Relaxed point defects in HfSi2 (P6422)

Each is one defect in a periodic cell, named by the atoms that it adds and removes. Nearby atoms may have rearranged, and its site needn't be the most stable one. Unless it was free, the lattice is the bulk crystal's, which may come from another functional.

One Hf vacancy (Hf23Si48), relaxed in r2SCAN:
71
Lattice="4.9353 8.5482 0 4.9353 -8.5482 0 0 0 -13.6597" pbc="T T T"
Si 4.92 1.34 -13.65
Hf 4.935 4.274 -13.656
Si 4.951 7.208 -13.65
Hf 3.744 -6.415 -11.392
Si 6.236 -4.966 -11.396
Si 3.634 -3.582 -11.396
Hf 6.127 -2.133 -11.392
Si 8.702 -0.672 -11.385
Si 3.686 -0.598 -11.44
Si 1.25 0.598 -11.44
Si 6.104 0.672 -11.385
Hf 3.718 2.162 -11.371
Si 6.242 3.585 -11.378
Si 3.629 4.963 -11.378
Hf 6.153 6.386 -11.371
Si 3.635 -4.958 -9.106
Si 6.236 -3.59 -9.106
Hf 3.697 -2.129 -9.115
Si 1.162 -0.678 -9.098
Si 6.107 -0.679 -9.116
Si 3.773 0.678 -9.098
Si 8.699 0.679 -9.116
Hf 1.238 2.129 -9.115
Hf 6.167 2.136 -9.111
Si 3.639 3.601 -9.103
Si 6.232 4.948 -9.103
Hf 3.704 6.412 -9.111
Si 4.932 -7.185 -6.833
Hf 4.935 -4.274 -6.837
Si 2.468 -2.914 -6.83
Si 7.403 -2.917 -6.83
Si 4.939 -1.363 -6.833
Hf 2.468 0 -6.83
Hf 7.403 0 -6.83
Si 4.939 1.363 -6.826
Si 2.468 2.914 -6.83
Si 7.403 2.917 -6.83
Hf 4.935 4.274 -6.822
Si 4.932 7.185 -6.826
Si 6.232 -4.948 -4.557
Si 3.639 -3.601 -4.557
Si 3.773 -0.678 -4.562
Si 1.162 0.678 -4.562
Si 6.236 3.59 -4.554
Si 3.635 4.958 -4.554
Hf 3.704 -6.412 -4.549
Hf 1.238 -2.129 -4.545
Hf 6.167 -2.136 -4.549
Si 8.699 -0.679 -4.544
Si 6.107 0.679 -4.544
Hf 3.697 2.129 -4.545
Hf 6.153 -6.386 -2.289
Si 3.629 -4.963 -2.282
Si 6.242 -3.585 -2.282
Hf 3.718 -2.162 -2.289
Si 6.104 -0.672 -2.274
Si 8.702 0.672 -2.274
Hf 6.127 2.133 -2.268
Si 3.634 3.582 -2.263
Si 6.236 4.966 -2.263
Hf 3.744 6.415 -2.268
Si 1.25 -0.598 -2.22
Si 3.686 0.598 -2.22
Si 4.951 -7.208 -0.009
Hf 4.935 -4.274 -0.004
Si 2.468 -3.024 0
Si 7.403 -2.906 0
Si 4.92 -1.34 -0.009
Hf 7.403 0 0
Si 7.403 2.906 0
Si 2.468 3.024 0

One Si vacancy (Hf24Si47), relaxed in r2SCAN:
71
Lattice="4.9353 8.5482 0 4.9353 -8.5482 0 0 0 -13.6597" pbc="T T T"
Si 7.398 -2.942 -13.657
Hf 2.419 0.004 -13.629
Si 2.385 2.866 -13.62
Hf 3.772 -6.429 -11.41
Si 6.241 -4.953 -11.379
Si 3.646 -3.603 -11.381
Hf 1.26 -2.139 -11.387
Hf 6.171 -2.142 -11.389
Si 3.793 -0.678 -11.39
Si 8.69 -0.661 -11.416
Si 6.124 0.662 -11.396
Hf 3.741 2.144 -11.373
Si 6.284 3.581 -11.389
Si 3.644 4.949 -11.391
Si 1.334 0.629 -11.212
Hf 6.176 -6.397 -9.08
Si 3.655 -4.961 -9.123
Si 6.244 -3.583 -9.105
Hf 3.72 -2.142 -9.102
Si 1.203 -0.689 -9.089
Si 6.129 -0.682 -9.12
Si 3.766 0.682 -9.09
Si 8.695 0.703 -9.11
Hf 6.173 2.134 -9.117
Si 3.648 3.599 -9.095
Si 6.246 4.954 -9.1
Hf 3.724 6.427 -9.132
Si 4.935 -7.203 -6.83
Hf 4.935 -4.264 -6.83
Si 2.463 -2.911 -6.823
Si 7.408 -2.911 -6.837
Si 4.935 -1.352 -6.83
Hf 2.467 0.009 -6.818
Hf 7.403 0.009 -6.842
Si 4.935 1.368 -6.83
Si 2.478 2.94 -6.818
Si 7.393 2.94 -6.842
Hf 4.935 4.289 -6.83
Si 4.935 7.195 -6.83
Hf 3.694 -6.397 -4.579
Si 3.627 -3.583 -4.555
Hf 6.15 -2.142 -4.557
Si 8.667 -0.689 -4.571
Si 6.105 0.682 -4.57
Si 6.223 3.599 -4.565
Si 3.624 4.954 -4.559
Si 6.216 -4.961 -4.537
Si 3.742 -0.682 -4.54
Si 1.175 0.703 -4.549
Hf 3.698 2.134 -4.543
Hf 6.147 6.427 -4.528
Si 8.537 0.629 -2.448
Si 3.629 -4.953 -2.28
Si 6.224 -3.603 -2.278
Hf 3.7 -2.142 -2.271
Hf 8.61 -2.139 -2.273
Si 6.078 -0.678 -2.269
Si 3.746 0.662 -2.264
Hf 6.13 2.144 -2.287
Si 3.587 3.581 -2.27
Si 6.226 4.949 -2.269
Hf 6.099 -6.429 -2.25
Si 1.181 -0.661 -2.243
Hf 4.935 -4.262 0
Si 2.472 -2.942 -0.003
Si 4.935 -1.354 0
Hf 7.452 0.004 -0.03
Si 4.935 1.3 0
Si 7.485 2.866 -0.04
Hf 4.935 4.178 0
Si 4.935 6.967 0
